Relaxed structures: Im-3m Ir3Ge7(110) on I41md NbAs(001)

2 cells of Ir3Ge7(110) on 9 of NbAs(001), with [1-1-1] along [2-10]; the film is strained by +3.4% and −2.5% in the plane and −0.1% along its normal. The learned potential PET-MAD placed the film on the substrate, for up to three pairs of terminations. DFT then relaxed up to 6 Å on each side of the interface, with the rest of the substrate held and the rest of the film rigid, and the same atoms of each slab alone.

The interface (36 As, 56 Ge, 24 Ir and 36 Nb atoms), relaxed in r2SCAN+rVV10:
152
Lattice="3.4535 6.9071 0 -13.8142 3.4535 0 0 0 36" pbc="T T F"
As -5.183 1.72 6.543
As -1.729 1.72 6.543
As -12.09 5.173 6.543
As -8.636 5.173 6.543
As -5.183 5.173 6.543
As -1.729 5.173 6.543
As 1.724 5.173 6.543
As -8.636 8.627 6.543
As -5.183 8.627 6.543
Nb -10.36 3.447 7.467
Nb -6.907 3.447 7.467
Nb -3.453 3.447 7.467
Nb 0 3.447 7.467
Nb -10.36 6.901 7.467
Nb -6.907 6.901 7.467
Nb -3.453 6.901 7.467
Nb 0 6.901 7.467
Nb -10.36 10.354 7.467
As -3.453 1.72 9.466
As 0.001 1.72 9.466
As -10.36 5.173 9.466
As -6.906 5.173 9.466
As -3.453 5.173 9.466
As 0.001 5.173 9.466
As -10.36 8.627 9.466
As -6.906 8.627 9.466
As -3.453 8.627 9.466
Nb -12.086 3.448 10.439
Nb -8.633 3.448 10.439
Nb -5.179 3.448 10.439
Nb -1.725 3.448 10.439
Nb -12.086 6.902 10.439
Nb -8.633 6.902 10.439
Nb -5.179 6.902 10.439
Nb -1.725 6.902 10.439
Nb 1.728 6.902 10.439
As -3.452 3.448 12.392
As 0 3.446 12.397
As -10.357 3.451 12.394
As -6.906 3.452 12.399
As -10.354 6.9 12.401
As -6.9 6.904 12.399
As -3.457 6.9 12.399
As -0.002 6.906 12.397
As -10.356 10.357 12.398
Nb -5.179 1.735 13.349
Nb -1.723 1.735 13.363
Nb -12.086 5.16 13.368
Nb -8.631 5.168 13.358
Nb -5.169 5.16 13.381
Nb -1.729 5.153 13.366
Nb 1.728 5.176 13.351
Nb -5.185 8.643 13.378
Nb -8.624 8.652 13.369
As 1.699 3.441 15.295
As -8.58 6.907 15.309
As -5.186 6.9 15.327
As -1.753 6.92 15.29
As 1.762 6.911 15.297
As -5.118 3.418 15.369
As -1.794 3.436 15.392
As -12.021 3.45 15.4
As -8.686 3.475 15.359
Nb -0.036 5.211 16.163
Nb -10.325 8.582 16.201
Nb -3.464 8.598 16.233
Nb 0.005 1.722 16.332
Nb -6.898 5.188 16.252
Nb -10.346 5.312 16.341
Nb -3.45 1.597 16.377
Nb -3.475 5.223 16.362
Nb -6.854 8.61 16.381
Ge -6.898 3.428 18.116
Ge 1.68 5.214 18.081
Ge -1.526 1.552 18.539
Ge -12.257 5.281 18.507
Ge -1.012 6.153 18.514
Ge -6.597 6.711 18.502
Ge -3.747 7.014 18.487
Ir -0.181 3.705 18.609
Ge -9.335 4.492 18.62
Ir -4.922 4.795 18.62
Ge -9.56 7.43 18.625
Ir -5.384 8.904 18.641
Ir -10.161 10.023 18.601
Ge -4.503 2.235 18.708
Ge -12.078 3.454 20.532
Ge -3.437 5.137 20.548
Ir -8.125 6.354 20.548
Ir -2.149 7.398 20.505
Ir -2.908 1.161 20.645
Ge -1.673 3.392 20.557
Ge 1.192 3.978 20.642
Ir -10.82 5.71 20.568
Ge -6.876 8.596 20.551
Ge -7.402 2.234 20.69
Ge -6.34 4.605 20.69
Ge 2.315 6.322 20.668
Ge -9.215 4.481 22.034
Ge -0.57 6.199 22.041
Ge -4.54 2.372 22.053
Ge -9.714 7.56 22.055
Ge -1.411 1.456 22.641
Ge -12.312 5.397 22.611
Ge -6.614 6.631 22.606
Ge -3.669 7.122 22.59
Ir -0.281 3.733 22.675
Ir -4.83 4.85 22.675
Ir -5.466 8.908 22.671
Ir -10 10.029 22.673
Ge -6.873 3.421 23.634
Ge 1.761 5.148 23.634
Ge -2.554 4.284 23.657
Ge -7.735 9.464 23.657
Ir -4.585 2.891 24.623
Ir -9.162 3.967 24.622
Ir -0.528 5.694 24.622
Ir -9.765 8.071 24.623
Ge -2.85 1.069 24.657
Ge -10.899 5.785 24.653
Ge -8.03 6.25 24.657
Ge -2.265 7.512 24.653
Ge -0.23 3.235 25.222
Ge -13.52 3.619 25.226
Ge -4.887 5.345 25.226
Ge -5.41 8.415 25.222
Ir -1.352 1.399 26.584
Ir -12.395 5.46 26.58
Ir -6.533 6.579 26.584
Ir -3.761 7.187 26.58
Ge -3.073 3.152 26.671
Ge -10.676 3.704 26.671
Ge -2.042 5.431 26.671
Ge -8.254 8.332 26.671
Ge -5.98 2.557 26.786
Ge -7.771 4.296 26.787
Ge 0.863 6.022 26.787
Ge -11.16 7.738 26.786
Ge -0.089 0.371 28.57
Ge 0.147 3.028 28.565
Ge -5.269 5.552 28.57
Ge -5.034 8.208 28.565
Ir -4.367 2.973 28.679
Ir -9.384 3.886 28.679
Ir -0.75 5.613 28.679
Ir -9.547 8.153 28.679
Ge -2.849 0.907 28.839
Ge -10.902 5.95 28.841
Ge -8.03 6.087 28.839
Ge -2.268 7.677 28.841
Ge -2.556 4.288 29.511
Ge -7.737 9.469 29.511

The strained slab of Im-3m Ir3Ge7(110) alone (56 Ge and 24 Ir atoms), relaxed in r2SCAN+rVV10:
80
Lattice="3.4535 6.9071 0 -13.8142 3.4535 0 0 0 25.6" pbc="T T F"
Ge -6.848 3.428 6.845
Ge 1.782 5.156 6.849
Ge -1.346 1.606 7.606
Ge -12.36 5.247 7.599
Ge -6.529 6.79 7.593
Ge -3.723 6.973 7.593
Ir -0.025 3.875 7.726
Ir -5.046 4.711 7.728
Ir -5.2 9.057 7.727
Ir -10.226 9.888 7.729
Ge -4.244 2.173 7.919
Ge -9.457 4.678 7.916
Ge -0.855 6.403 7.893
Ge -9.408 7.348 7.893
Ge -12.077 3.439 9.639
Ge -1.627 3.42 9.638
Ge -3.446 5.17 9.639
Ge -6.805 8.596 9.638
Ir -2.889 1.151 9.795
Ge -7.392 2.277 9.775
Ge 1.239 4.003 9.774
Ge -6.311 4.582 9.775
Ir -10.814 5.705 9.796
Ir -8.073 6.331 9.797
Ge 2.324 6.304 9.777
Ir -2.178 7.435 9.799
Ge -4.517 2.375 11.207
Ge -9.186 4.483 11.207
Ge -0.551 6.209 11.206
Ge -9.698 7.557 11.204
Ge -1.4 1.464 11.777
Ir -0.267 3.739 11.803
Ir -4.804 4.844 11.804
Ge -12.305 5.391 11.774
Ge -6.581 6.644 11.777
Ge -3.671 7.118 11.776
Ir -5.446 8.919 11.803
Ir -9.985 10.025 11.804
Ge -6.851 3.423 12.791
Ge -2.533 4.286 12.815
Ge 1.782 5.149 12.791
Ge -7.714 9.466 12.815
Ge -2.829 1.071 13.815
Ir -4.564 2.893 13.78
Ir -9.141 3.969 13.78
Ir -0.507 5.696 13.78
Ge -10.878 5.787 13.811
Ge -8.009 6.251 13.815
Ge -2.244 7.514 13.811
Ir -9.744 8.073 13.78
Ge -0.209 3.236 14.38
Ge -13.499 3.62 14.384
Ge -4.865 5.347 14.384
Ge -5.389 8.417 14.38
Ir -1.331 1.401 15.741
Ir -12.374 5.462 15.738
Ir -6.512 6.581 15.741
Ir -3.74 7.189 15.738
Ge -3.052 3.154 15.829
Ge -10.655 3.705 15.829
Ge -2.021 5.432 15.829
Ge -8.233 8.334 15.829
Ge -5.959 2.559 15.944
Ge -7.75 4.297 15.945
Ge 0.884 6.024 15.945
Ge -11.139 7.739 15.944
Ge -0.068 0.373 17.727
Ge 0.168 3.029 17.723
Ge -5.248 5.554 17.727
Ge -5.012 8.21 17.723
Ir -4.346 2.975 17.836
Ir -9.363 3.888 17.837
Ir -0.729 5.614 17.837
Ir -9.526 8.155 17.836
Ge -2.828 0.909 17.997
Ge -10.881 5.952 17.998
Ge -8.009 6.089 17.997
Ge -2.247 7.679 17.998
Ge -2.535 4.29 18.669
Ge -7.716 9.471 18.669

The interface (36 As, 56 Ge, 24 Ir and 36 Nb atoms), relaxed in r2SCAN+rVV10:
152
Lattice="3.4535 6.9071 0 -13.8142 3.4535 0 0 0 38.4" pbc="T T F"
As -5.183 1.72 7.51
As -1.729 1.72 7.51
As -12.09 5.173 7.51
As -8.636 5.173 7.51
As -5.183 5.173 7.51
As -1.729 5.173 7.51
As 1.724 5.173 7.51
As -8.636 8.627 7.51
As -5.183 8.627 7.51
Nb -10.36 3.447 8.434
Nb -6.907 3.447 8.434
Nb -3.453 3.447 8.434
Nb 0 3.447 8.434
Nb -10.36 6.901 8.434
Nb -6.907 6.901 8.434
Nb -3.453 6.901 8.434
Nb 0 6.901 8.434
Nb -10.36 10.354 8.434
As -3.453 1.72 10.433
As 0.001 1.72 10.433
As -10.36 5.173 10.433
As -6.906 5.173 10.433
As -3.453 5.173 10.433
As 0.001 5.173 10.433
As -10.36 8.627 10.433
As -6.906 8.627 10.433
As -3.453 8.627 10.433
Nb -12.086 3.448 11.406
Nb -8.633 3.448 11.406
Nb -5.179 3.448 11.406
Nb -1.725 3.448 11.406
Nb -12.086 6.902 11.406
Nb -8.633 6.902 11.406
Nb -5.179 6.902 11.406
Nb -1.725 6.902 11.406
Nb 1.728 6.902 11.406
As -10.359 3.445 13.387
As 0.014 3.447 13.356
As -6.915 3.458 13.371
As -3.465 3.453 13.356
As -10.35 6.895 13.371
As -6.907 6.908 13.387
As -3.462 6.906 13.363
As 0.001 6.903 13.352
As -10.35 10.354 13.363
Nb -5.189 1.729 14.316
Nb -1.724 1.725 14.297
Nb -12.079 5.188 14.336
Nb -5.186 5.165 14.337
Nb -1.727 5.175 14.297
Nb 1.738 5.171 14.315
Nb -8.632 5.177 14.381
Nb -8.644 8.615 14.371
Nb -5.168 8.646 14.372
As -1.727 3.45 16.219
As -5.239 3.415 16.349
As -12.1 3.463 16.286
As -12.028 6.939 16.347
As -5.167 6.891 16.286
As -1.73 6.88 16.266
As 1.731 6.928 16.266
As -8.581 3.482 16.387
As -8.685 6.873 16.386
Nb -3.442 1.675 17.186
Nb 0.004 1.799 17.166
Nb -3.456 5.102 17.167
Nb -0.01 5.226 17.181
Nb -3.393 8.544 17.231
Nb -6.906 8.632 17.241
Nb -10.422 8.717 17.23
Nb -10.403 5.113 17.45
Nb -6.863 5.242 17.451
Ge -3.108 3.149 19.301
Ge -0.339 3.76 19.299
Ge -8.855 8.505 19.286
Ge -4.957 8.763 19.286
Ir -1.259 1.415 19.445
Ge -12.466 4.712 19.416
Ir -2.189 5.497 19.446
Ge -4.798 5.651 19.415
Ir -10.455 3.196 19.522
Ir -6.81 7.165 19.522
Ge 0.01 6.898 19.564
Ge -8.633 5.182 19.751
Ir -6.413 4.783 21.141
Ir -10.852 5.58 21.14
Ge -4.648 2.911 21.205
Ge 1.195 4 21.206
Ir 2.131 6.338 21.27
Ir -2.134 7.48 21.269
Ge -7.31 2.383 21.395
Ge -9.958 7.984 21.395
Ge -1.464 1.933 21.82
Ge -1.987 4.979 21.821
Ge -10.583 3.182 21.887
Ge -6.683 7.184 21.887
Ge -4.92 4.934 23.207
Ge -12.345 5.431 23.207
Ge -3.668 7.17 23.244
Ge -10.145 10.103 23.244
Ir -3.115 3.188 23.292
Ir -0.338 3.724 23.293
Ge -7.76 4.318 23.271
Ge -9.505 6.047 23.269
Ge 0.824 5.98 23.295
Ge -0.823 7.838 23.291
Ir -8.316 8.361 23.354
Ir -5.497 8.912 23.355
Ge -1.497 1.948 24.809
Ge -10.591 3.237 24.814
Ge -1.957 4.964 24.814
Ge -6.677 7.129 24.809
Ge -7.498 2.324 25.326
Ge -4.59 2.858 25.324
Ge 1.135 4.051 25.326
Ge -9.77 8.038 25.324
Ir -6.343 4.635 25.357
Ir -10.919 5.728 25.354
Ir 2.291 6.362 25.357
Ir -2.285 7.455 25.354
Ge -12.952 4.315 26.461
Ge -8.632 5.179 26.464
Ge -4.318 6.042 26.461
Ge 0.002 6.906 26.464
Ir -1.433 1.426 27.279
Ge -3.156 3.2 27.345
Ge -0.301 3.708 27.347
Ir -10.658 3.758 27.279
Ir -2.024 5.485 27.279
Ir -6.613 6.607 27.279
Ge -8.336 8.381 27.345
Ge -5.481 8.888 27.347
Ge -6.298 4.138 27.946
Ge 2.336 5.865 27.946
Ge -10.973 6.22 27.946
Ge -2.339 7.947 27.946
Ir -7.462 2.303 29.277
Ir -4.628 2.876 29.276
Ir 1.171 4.03 29.277
Ir -9.808 8.056 29.276
Ge -2.744 1.198 29.549
Ge -0.023 1.84 29.513
Ge -12.057 3.333 29.516
Ge -3.424 5.059 29.516
Ge -7.924 6.378 29.549
Ge -5.203 7.02 29.513
Ge -9.345 3.978 29.555
Ge -0.711 5.704 29.555
Ge -6.392 3.998 30.933
Ge 2.242 5.724 30.933
Ge -10.887 6.382 30.938
Ge -2.254 8.109 30.938

The strained slab of Im-3m Ir3Ge7(110) alone (56 Ge and 24 Ir atoms), relaxed in r2SCAN+rVV10:
80
Lattice="3.4535 6.9071 0 -13.8142 3.4535 0 0 0 25.6" pbc="T T F"
Ge -3.066 3.256 6.912
Ge -0.384 3.662 6.905
Ge -8.246 8.436 6.912
Ge -5.564 8.842 6.905
Ir -1.455 1.52 7.226
Ir -10.63 3.669 7.227
Ir -1.996 5.396 7.227
Ir -6.635 6.701 7.226
Ge -8.632 5.185 7.734
Ge 0.002 6.912 7.734
Ge -12.95 4.322 7.792
Ge -4.316 6.049 7.792
Ge -7.404 2.37 8.918
Ge -4.682 2.82 8.92
Ge 1.23 4.097 8.918
Ge -9.862 8.001 8.92
Ir -6.368 4.679 9.043
Ir -10.896 5.691 9.043
Ir 2.265 6.406 9.043
Ir -2.262 7.418 9.043
Ge -1.494 1.939 9.576
Ge -10.589 3.252 9.577
Ge -1.955 4.979 9.577
Ge -6.674 7.119 9.576
Ir -3.11 3.17 11.029
Ir -0.341 3.747 11.03
Ge -7.769 4.271 11.037
Ge -4.905 4.91 11.034
Ge -12.358 5.462 11.034
Ge 0.865 5.997 11.037
Ge -9.493 6.098 11.036
Ge -3.724 7.188 11.034
Ge -0.859 7.825 11.036
Ir -8.29 8.351 11.029
Ir -5.521 8.927 11.03
Ge -10.085 10.09 11.034
Ge -1.496 1.951 12.564
Ge -10.589 3.239 12.568
Ge -1.955 4.966 12.568
Ge -6.676 7.131 12.564
Ge -7.497 2.326 13.081
Ge -4.588 2.86 13.079
Ge 1.137 4.053 13.081
Ir -6.341 4.638 13.112
Ir -10.918 5.731 13.108
Ir 2.292 6.364 13.112
Ir -2.284 7.457 13.108
Ge -9.769 8.041 13.079
Ge -12.95 4.318 14.215
Ge -8.63 5.181 14.218
Ge -4.317 6.045 14.215
Ge 0.004 6.908 14.218
Ir -1.431 1.429 15.033
Ir -10.656 3.76 15.033
Ir -2.022 5.487 15.033
Ir -6.612 6.609 15.033
Ge -3.154 3.203 15.099
Ge -0.299 3.71 15.102
Ge -8.335 8.383 15.099
Ge -5.479 8.89 15.102
Ge -6.296 4.14 15.701
Ge 2.338 5.867 15.701
Ge -10.972 6.223 15.7
Ge -2.338 7.949 15.7
Ir -7.461 2.306 17.031
Ir -4.626 2.878 17.03
Ir 1.173 4.032 17.031
Ir -9.806 8.059 17.03
Ge -2.742 1.2 17.304
Ge -0.021 1.842 17.267
Ge -12.056 3.335 17.271
Ge -9.343 3.98 17.309
Ge -3.422 5.062 17.271
Ge -0.709 5.707 17.309
Ge -7.922 6.381 17.304
Ge -5.202 7.023 17.267
Ge -6.391 4 18.687
Ge 2.243 5.727 18.687
Ge -10.886 6.384 18.692
Ge -2.252 8.111 18.692

The interface (36 As, 56 Ge, 24 Ir and 36 Nb atoms), relaxed in r2SCAN+rVV10:
152
Lattice="3.4535 6.9071 0 -13.8142 3.4535 0 0 0 35.84" pbc="T T F"
As -5.183 1.72 6.686
As -1.729 1.72 6.686
As -12.09 5.173 6.686
As -8.636 5.173 6.686
As -5.183 5.173 6.686
As -1.729 5.173 6.686
As 1.724 5.173 6.686
As -8.636 8.627 6.686
As -5.183 8.627 6.686
Nb -10.36 3.447 7.61
Nb -6.907 3.447 7.61
Nb -3.453 3.447 7.61
Nb 0 3.447 7.61
Nb -10.36 6.901 7.61
Nb -6.907 6.901 7.61
Nb -3.453 6.901 7.61
Nb 0 6.901 7.61
Nb -10.36 10.354 7.61
As -3.453 1.72 9.609
As 0.001 1.72 9.609
As -10.36 5.173 9.609
As -6.906 5.173 9.609
As -3.453 5.173 9.609
As 0.001 5.173 9.609
As -10.36 8.627 9.609
As -6.906 8.627 9.609
As -3.453 8.627 9.609
Nb -12.086 3.448 10.582
Nb -8.633 3.448 10.582
Nb -5.179 3.448 10.582
Nb -1.725 3.448 10.582
Nb -12.086 6.902 10.582
Nb -8.633 6.902 10.582
Nb -5.179 6.902 10.582
Nb -1.725 6.902 10.582
Nb 1.728 6.902 10.582
As -10.36 3.447 12.542
As -3.452 3.437 12.539
As 0.006 3.44 12.548
As -6.915 3.455 12.549
As -10.357 6.9 12.546
As -3.451 6.897 12.543
As 0.004 6.888 12.537
As -6.909 6.898 12.55
As -10.352 10.349 12.553
Nb -5.179 1.707 13.495
Nb -1.725 1.714 13.508
Nb -12.077 5.181 13.53
Nb -8.652 5.181 13.549
Nb -5.177 5.169 13.507
Nb -1.717 5.163 13.516
Nb 1.731 5.166 13.526
Nb -8.632 8.614 13.526
Nb -5.18 8.639 13.508
As -11.968 3.444 15.453
As -1.727 3.406 15.474
As -8.701 3.465 15.508
As -5.184 3.45 15.461
As -12.044 6.907 15.52
As -8.671 6.936 15.536
As -5.172 6.875 15.462
As -1.676 6.886 15.474
As 1.679 6.903 15.459
Nb 0.009 1.692 16.288
Nb -3.452 8.621 16.288
Nb -3.421 5.087 16.369
Nb -6.945 5.249 16.39
Nb -10.297 8.746 16.437
Nb -0.024 5.139 16.499
Nb -3.458 1.721 16.588
Nb -10.388 5.184 16.646
Nb -6.847 8.588 16.585
Ge -6.891 3.485 18.119
Ge -3.305 6.827 18.106
Ge -12.609 4.174 18.3
Ge 1.774 5.351 18.296
Ge -1.584 1.723 18.535
Ge -3.844 3.69 18.598
Ge -6.32 6.555 18.601
Ge -8.633 8.546 18.602
Ge -0.249 7.031 18.745
Ge -9.986 3.24 18.775
Ge -1.462 4.791 18.814
Ge -8.727 5.446 18.786
Ir 0.399 3.149 19.018
Ir -5.456 1.844 19.103
Ir -10.549 7.069 19.067
Ir -4.772 8.447 19.109
Ge -11.711 5.385 20.467
Ge -7.045 3.177 20.616
Ge 1.56 4.74 20.627
Ge -3.187 7.061 20.597
Ir 1.226 7.389 20.867
Ir -7.994 9.739 20.919
Ge -1.01 2.752 21.038
Ir -2.814 4.501 20.956
Ir -7.394 5.726 20.954
Ge -3.978 2.235 21.058
Ge -9.185 7.472 21.091
Ge -6.232 8.004 21.064
Ge -5.106 5.115 21.832
Ge -9.421 4.293 21.924
Ge -0.787 5.962 21.886
Ge -10.3 10.319 21.864
Ir -11.697 4.768 22.94
Ir -7.139 3.747 22.982
Ir 1.481 5.482 22.96
Ir -3.067 6.489 22.969
Ge -5.392 1.92 23.083
Ge 0.371 3.111 23.083
Ge -10.596 7.104 23.1
Ge -4.812 8.31 23.086
Ge -2.287 1.019 23.535
Ge -2.74 4.036 23.534
Ge -7.467 6.2 23.535
Ge -7.921 9.216 23.534
Ir -3.89 2.255 25.035
Ir -1.137 2.803 25.035
Ir -9.071 7.436 25.035
Ir -6.318 7.983 25.035
Ge -8.562 3.342 25.099
Ge -5.685 3.989 25.098
Ge -13.16 4.519 25.097
Ge 0.072 5.069 25.099
Ge -10.28 5.163 25.096
Ge -4.526 6.246 25.097
Ge -1.646 6.89 25.096
Ge -10.865 9.17 25.098
Ge -2.301 1.035 26.546
Ge -2.73 4.022 26.546
Ge -7.482 6.215 26.546
Ge -7.911 9.203 26.546
Ir -7.144 3.749 27.067
Ir -11.702 4.768 27.064
Ir 1.49 5.476 27.067
Ir -3.068 6.495 27.064
Ge -5.478 1.898 27.239
Ge -10.658 7.079 27.239
Ge 0.442 3.158 27.25
Ge -4.738 8.338 27.25
Ge -5.111 5.12 28.349
Ge -10.292 10.3 28.349
Ge -9.419 4.251 28.384
Ge -0.785 5.978 28.384
Ir -2.254 0.594 28.88
Ir -2.783 4.471 28.875
Ir -7.434 5.774 28.88
Ir -7.963 9.652 28.875
Ge -3.883 2.33 29.195
Ge -1.151 2.736 29.216
Ge -9.063 7.51 29.195
Ge -6.331 7.917 29.216

The strained slab of Im-3m Ir3Ge7(110) alone (56 Ge and 24 Ir atoms), relaxed in r2SCAN+rVV10:
80
Lattice="3.4535 6.9071 0 -13.8142 3.4535 0 0 0 25.6" pbc="T T F"
Ge -11.747 5.607 6.908
Ge -2.632 6.916 7.133
Ge -7.153 3.157 7.242
Ge 1.286 4.981 7.161
Ge -0.725 0.969 8.239
Ge -10.144 2.8 8.235
Ge -4.059 3.918 8.208
Ge -1.654 4.572 8.203
Ge 0.253 7.37 8.175
Ge -9.398 9.288 8.254
Ge -9.037 5.274 8.468
Ge -5.601 5.922 8.523
Ir -5.323 1.858 8.588
Ir 0.381 3.133 8.584
Ir -10.661 7.138 8.567
Ir -4.656 8.193 8.572
Ge 1.547 4.946 9.945
Ge -11.772 5.293 9.94
Ge -3.024 6.95 9.949
Ge -7.002 3.105 9.965
Ir -7.347 5.634 10.414
Ir -2.802 4.489 10.536
Ge -9.094 7.439 10.468
Ir 1.298 7.401 10.532
Ge -6.222 7.931 10.473
Ir -7.97 9.701 10.489
Ge -3.913 2.235 10.564
Ge -1.039 2.742 10.557
Ge -9.399 4.21 11.369
Ge -0.747 5.934 11.394
Ge -10.245 10.254 11.43
Ge -5.082 5.081 11.46
Ir -7.124 3.692 12.43
Ir -11.658 4.753 12.449
Ge -5.376 1.882 12.546
Ge 0.417 3.096 12.542
Ir 1.533 5.408 12.469
Ir -3.037 6.475 12.467
Ge -10.525 7.062 12.512
Ge -4.79 8.268 12.516
Ge -2.25 0.977 13.018
Ge -2.704 3.994 13.017
Ge -7.43 6.157 13.018
Ge -7.884 9.174 13.017
Ir -3.854 2.213 14.519
Ir -1.101 2.76 14.518
Ir -9.034 7.393 14.519
Ir -6.281 7.94 14.518
Ge -8.525 3.3 14.582
Ge -5.648 3.947 14.581
Ge -13.123 4.477 14.581
Ge 0.109 5.027 14.582
Ge -10.243 5.121 14.579
Ge -4.489 6.204 14.581
Ge -1.609 6.848 14.579
Ge -10.828 9.127 14.581
Ge -2.265 0.993 16.029
Ge -2.694 3.98 16.03
Ge -7.445 6.173 16.029
Ge -7.874 9.16 16.03
Ir -11.665 4.726 16.547
Ir -3.032 6.453 16.547
Ir -7.108 3.707 16.55
Ir 1.526 5.433 16.55
Ge -5.441 1.856 16.723
Ge 0.479 3.116 16.733
Ge -10.621 7.036 16.723
Ge -4.701 8.296 16.733
Ge -5.075 5.077 17.832
Ge -10.255 10.258 17.832
Ge -9.383 4.208 17.868
Ge -0.749 5.935 17.868
Ir -2.746 4.429 18.359
Ir -7.397 5.732 18.363
Ir 1.236 7.458 18.363
Ir -7.927 9.61 18.359
Ge -3.846 2.287 18.678
Ge -1.114 2.694 18.699
Ge -9.026 7.468 18.678
Ge -6.294 7.874 18.699
